Relaxed structures from a DFT study of the reaction O-H* + O-Zr(C5H5)(NMe2)2* → (O)2Zr(C5H5)(NMe2)* + HNMe2 (later ligand exchange; following O-H* + ZrCp(NMe2)3 → O-Zr(C5H5)(NMe2)2* + HNMe2; the grafted Zr is bonded to two O of the surface) on amorphous InGaZnO4 with 6.9 OH per nm²

They can include metastable forms and reference structures, such as a clean host or a free molecule. Learned potentials proposed many of the starting structures, and made any amorphous part.

A slab (C7Ga12H23In12NO55Zn12Zr), relaxed in r2SCAN+rVV10 with the first 49 atoms held:
123
Lattice="10.829 0 0 0.3179 10.7511 0 0 0 30" pbc="T T F"
H 6.159 1.301 6.038
H 9.985 6.903 6
O 6.706 1.677 6.732
H 1.831 8.44 6.737
O 10.09 6.826 6.95
O 8.868 9.608 7.05
H 6.772 5.285 7.134
O 2.513 8.651 7.381
H 3.297 10.146 7.561
Zn 3.717 7.121 7.902
Zn 6.086 3.032 8.03
O 6.423 4.947 7.963
O 2.601 5.678 8.016
In 7.698 0.346 8.124
Zn 0.766 6.134 8.088
Ga 9.493 8.29 8.071
O 3.888 10.652 8.162
O 5.386 7.717 8.442
O 4.489 2.702 9.114
O 0.259 7.92 9.051
O 1.716 3.176 9.243
Zn 1.709 9.127 9.236
Ga 4.83 9.322 9.173
O 7.258 2.042 9.269
In 2.622 1.39 9.402
H 9.552 5.044 9.396
O 10.501 5.272 9.447
O 6.345 10.305 9.376
O 8.415 7.617 9.45
In 3.377 4.463 9.578
In 6.727 6.307 9.645
O 9.246 10.389 9.787
O 0.994 0.127 9.881
O 3.435 8.629 10.243
In 5.629 1.426 10.6
O 8.09 4.944 10.619
O 4.987 5.459 10.582
Ga 10.218 0.599 10.681
O 9.913 2.411 10.734
Zn 8.079 2.971 10.749
In 10.23 7.105 10.838
In 7.68 9.351 10.783
In 0.573 3.853 10.89
O 3.678 0.929 11.12
O 2.184 5.177 11.183
Zn 4.381 7.154 11.381
O 6.287 7.765 11.385
O 6.467 2.804 11.964
Zn 2.419 8.977 11.968
O 0.554 8.511 11.89
O 6.58 0.072 11.979
O 1.531 2.324 12.093
O 10.394 5.541 12.203
Zn 5.675 4.569 12.288
Ga 8.676 4.985 12.437
O 9.958 0.339 12.528
O 8.75 8.314 12.495
Ga 2.882 1.191 12.87
O 3.322 7.336 12.905
Ga 7.082 7.534 13.062
Ga 10.276 9.337 13.108
O 8.894 3.298 13.184
O 7.166 5.711 13.197
In 2.334 5.437 13.255
O 3.034 10.115 13.33
In 10.749 2.185 13.434
In 6.543 1.262 13.608
O 4.271 4.608 13.659
O 4.446 1.644 13.888
Zn 4.099 8.634 14.176
O 6.019 8.397 14.255
O 0.961 4.065 14.412
O 1.604 1.357 14.481
O 1.33 6.607 14.749
Ga 4.706 3.235 14.768
O 10.752 9.594 14.874
O 6.593 2.957 15.026
Ga 8.394 3.418 14.988
O 7.742 10.74 15.049
H 1.84 7.283 15.244
Zn 1.878 10.313 15.219
O 9.705 2.149 15.442
O 9.077 5.08 15.386
Ga 0.224 5.342 15.616
Zn 9.204 0.331 15.723
O 2.887 8.697 15.74
Ga 6.892 9.223 15.669
In 1.406 2.601 16.127
O 8.206 7.998 16.089
O 3.565 3.223 16.263
Zn 10.248 8.482 16.402
H 3.445 8.851 16.517
Ga 8.57 6.331 16.697
H 3.632 4.011 16.814
O 10.46 6.668 16.921
O 5.544 9.498 16.852
O 1.441 0.693 17.024
O 0.669 4.255 17.134
H 5.488 10.411 17.149
O 10.018 10.165 17.398
H 0.701 0.419 17.583
H 9.397 10.141 18.132
H 9.976 1.849 18.202
O 8.434 5.488 18.268
Zr 10.325 4.98 18.726
C 10.009 2.463 19.09
H 0.79 8.454 19.191
H 9.951 7.859 19.314
H 7.879 3.037 19.353
H 1.353 2.508 19.604
C 8.898 3.068 19.707
N 0.588 6.411 19.723
C 0.343 2.822 19.826
C 10.951 7.78 19.752
H 2.608 6.952 19.956
H 2.245 5.257 20.295
C 1.859 6.274 20.391
C 9.366 3.831 20.799
H 10.885 8.166 20.78
C 10.769 3.656 20.886
H 8.762 4.445 21.449
H 1.795 6.51 21.466
H 0.585 4.11 21.621

A slab (C7Ga12H23In12NO55Zn12Zr), relaxed in r2SCAN+rVV10 with the first 49 atoms held:
123
Lattice="10.829 0 0 0.3179 10.7511 0 0 0 30" pbc="T T F"
H 6.159 1.301 6.038
H 9.985 6.903 6
O 6.706 1.677 6.732
H 1.832 8.44 6.737
O 10.09 6.826 6.95
O 8.868 9.608 7.05
H 6.772 5.285 7.134
O 2.513 8.651 7.381
H 3.297 10.146 7.561
Zn 3.717 7.121 7.902
Zn 6.086 3.032 8.03
O 6.423 4.947 7.963
O 2.601 5.678 8.016
In 7.698 0.346 8.124
Zn 0.766 6.134 8.088
Ga 9.493 8.29 8.071
O 3.888 10.652 8.162
O 5.386 7.717 8.442
O 4.489 2.702 9.114
O 0.259 7.92 9.051
O 1.716 3.176 9.243
Zn 1.709 9.127 9.236
Ga 4.83 9.322 9.173
O 7.258 2.042 9.269
In 2.622 1.39 9.402
H 9.552 5.044 9.396
O 10.501 5.272 9.447
O 8.415 7.617 9.45
O 6.345 10.305 9.376
In 3.377 4.463 9.578
In 6.727 6.307 9.645
O 9.246 10.39 9.787
O 0.994 0.127 9.881
O 3.435 8.628 10.243
In 5.629 1.426 10.6
O 8.09 4.944 10.619
O 4.987 5.459 10.582
Ga 10.218 0.599 10.681
O 9.913 2.411 10.734
Zn 8.079 2.971 10.749
In 10.23 7.105 10.838
In 7.68 9.351 10.783
In 0.573 3.853 10.89
O 3.678 0.929 11.12
O 2.184 5.177 11.183
Zn 4.381 7.154 11.381
O 6.286 7.765 11.385
O 6.467 2.804 11.964
Zn 2.419 8.978 11.968
O 0.582 8.46 11.907
O 6.625 0.098 11.981
O 1.545 2.313 12.067
O 10.363 5.496 12.199
Zn 5.681 4.581 12.299
O 9.99 0.298 12.52
Ga 8.67 4.892 12.539
O 8.778 8.309 12.456
Ga 2.931 1.194 12.875
O 3.325 7.317 12.919
Ga 7.118 7.542 13.043
Ga 10.3 9.305 13.105
O 7.159 5.725 13.22
O 8.837 3.185 13.307
In 2.364 5.431 13.252
O 3.069 10.097 13.321
In 10.761 2.155 13.378
In 6.685 1.389 13.56
O 4.286 4.596 13.679
O 4.516 1.626 13.865
Zn 4.125 8.628 14.147
O 6.034 8.469 14.191
O 1.691 1.349 14.44
O 1.048 4.084 14.37
Ga 4.732 3.203 14.775
O 1.3 6.665 14.815
O 10.857 9.542 14.86
O 7.576 0.124 14.993
O 6.608 3 15.037
O 9.167 5.128 15.076
Zn 1.946 10.305 15.171
Ga 8.48 3.305 15.28
H 1.86 7.292 15.322
O 9.959 2.063 15.386
Ga 0.231 5.319 15.526
O 8.357 8.089 15.54
Ga 7 9.365 15.479
Zn 9.368 0.294 15.722
O 2.963 8.693 15.76
In 1.378 2.563 16.072
Ga 8.396 6.406 16.152
O 3.544 3.205 16.256
Zn 10.28 8.384 16.317
H 3.5 8.863 16.543
H 3.593 4.022 16.764
O 5.875 9.513 16.9
O 1.446 0.667 17.013
O 10.176 6.553 16.987
O 0.57 4.228 17.071
O 8.561 3.448 17.193
H 5.761 10.434 17.156
H 6.401 4.37 17.276
O 10.015 10.022 17.392
H 0.684 0.392 17.54
H 5.542 5.924 17.545
C 6.352 5.267 17.891
N 7.642 5.969 17.858
H 9.307 10.017 18.042
Zr 9.661 4.657 18.128
H 6.8 7.892 18.316
C 7.559 7.192 18.681
H 8.528 7.698 18.69
H 6.12 4.963 18.918
H 0.493 2.496 19.71
H 7.313 6.916 19.712
H 8.66 2.355 20.036
C 10.673 3.307 20.007
C 9.274 3.229 20.194
H 1.256 5.022 20.189
C 0.249 4.64 20.273
C 8.809 4.516 20.536
C 9.928 5.389 20.593
H 7.782 4.786 20.73
H 9.901 6.444 20.828

A slab (C7Ga12H23In12NO55Zn12Zr), relaxed in r2SCAN+rVV10 with the first 49 atoms held:
123
Lattice="10.829 0 0 0.3179 10.7511 0 0 0 30" pbc="T T F"
H 6.159 1.301 6.038
H 9.985 6.903 6
O 6.706 1.677 6.732
H 1.832 8.44 6.737
O 10.09 6.826 6.95
O 8.868 9.608 7.05
H 6.772 5.285 7.134
O 2.513 8.651 7.381
H 3.297 10.146 7.561
Zn 3.717 7.121 7.902
Zn 6.086 3.032 8.03
O 6.423 4.947 7.963
O 2.601 5.678 8.016
In 7.698 0.346 8.124
Zn 0.766 6.134 8.088
Ga 9.493 8.29 8.071
O 3.888 10.652 8.162
O 5.386 7.717 8.442
O 4.489 2.702 9.114
O 0.259 7.92 9.051
O 1.716 3.176 9.243
Zn 1.709 9.127 9.236
Ga 4.83 9.322 9.173
O 7.258 2.042 9.269
In 2.622 1.39 9.402
H 9.552 5.044 9.396
O 10.501 5.272 9.447
O 8.415 7.617 9.45
O 6.345 10.305 9.376
In 3.377 4.463 9.578
In 6.727 6.307 9.645
O 9.246 10.39 9.787
O 0.994 0.127 9.881
O 3.435 8.628 10.243
In 5.629 1.426 10.6
O 8.09 4.944 10.619
O 4.987 5.459 10.582
Ga 10.218 0.599 10.681
O 9.913 2.411 10.734
Zn 8.079 2.971 10.749
In 10.23 7.105 10.838
In 7.68 9.351 10.783
In 0.573 3.853 10.89
O 3.678 0.929 11.12
O 2.184 5.177 11.183
Zn 4.381 7.154 11.381
O 6.286 7.765 11.385
O 6.467 2.804 11.964
Zn 2.419 8.978 11.968
O 0.559 8.485 11.916
O 6.605 0.086 11.983
O 1.521 2.31 12.099
O 10.409 5.486 12.157
Zn 5.701 4.578 12.273
O 9.963 0.317 12.532
O 8.754 8.302 12.499
Ga 8.715 4.935 12.57
Ga 2.889 1.197 12.869
O 3.331 7.343 12.904
Ga 7.078 7.536 13.042
Ga 10.274 9.322 13.118
O 8.808 3.166 13.247
In 2.4 5.43 13.237
O 7.143 5.718 13.209
O 3.016 10.12 13.335
In 10.712 2.179 13.418
In 6.646 1.35 13.574
O 4.31 4.609 13.666
O 4.465 1.635 13.881
O 6.003 8.446 14.199
Zn 4.094 8.654 14.155
O 1.084 4.047 14.388
O 1.547 1.325 14.476
O 9.288 5.215 14.711
Ga 4.729 3.22 14.765
O 1.42 6.623 14.776
O 10.734 9.548 14.902
O 7.487 0.039 15.019
O 6.6 2.977 15.038
Ga 8.408 3.494 15.167
Zn 1.861 10.281 15.198
H 1.926 7.297 15.279
O 9.753 2.205 15.533
Ga 0.268 5.345 15.47
Ga 6.873 9.312 15.572
Zn 9.263 0.359 15.731
O 2.92 8.702 15.755
O 8.12 7.98 15.933
Ga 8.461 6.231 16.04
In 1.416 2.595 16.092
O 3.564 3.216 16.261
Zn 10.106 8.416 16.397
H 3.495 8.893 16.51
H 3.643 4.012 16.797
O 10.218 6.52 16.785
O 5.601 9.589 16.837
O 1.509 0.689 17.012
O 8.166 4.665 16.966
H 5.464 10.527 17.004
O 0.575 4.249 17.082
O 9.925 10.075 17.4
H 0.912 0.401 17.71
H 10.195 1.6 18.017
H 9.259 10.094 18.094
H 7.676 2.388 18.326
Zr 9.818 4.743 18.295
H 0.899 6.96 18.65
C 9.839 2.243 18.802
C 8.505 2.648 18.968
H 10.794 8.312 19.303
C 0.24 7.258 19.469
N 9.903 6.395 19.558
C 10.621 2.871 19.803
H 0.86 2.767 19.932
C 8.449 3.525 20.079
H 0.826 7.223 20.4
H 7.559 4.006 20.455
C 9.755 3.646 20.605
C 9.123 6.745 20.721
H 8.791 7.793 20.664
H 8.229 6.129 20.803
H 10.045 4.25 21.45
H 9.698 6.646 21.657
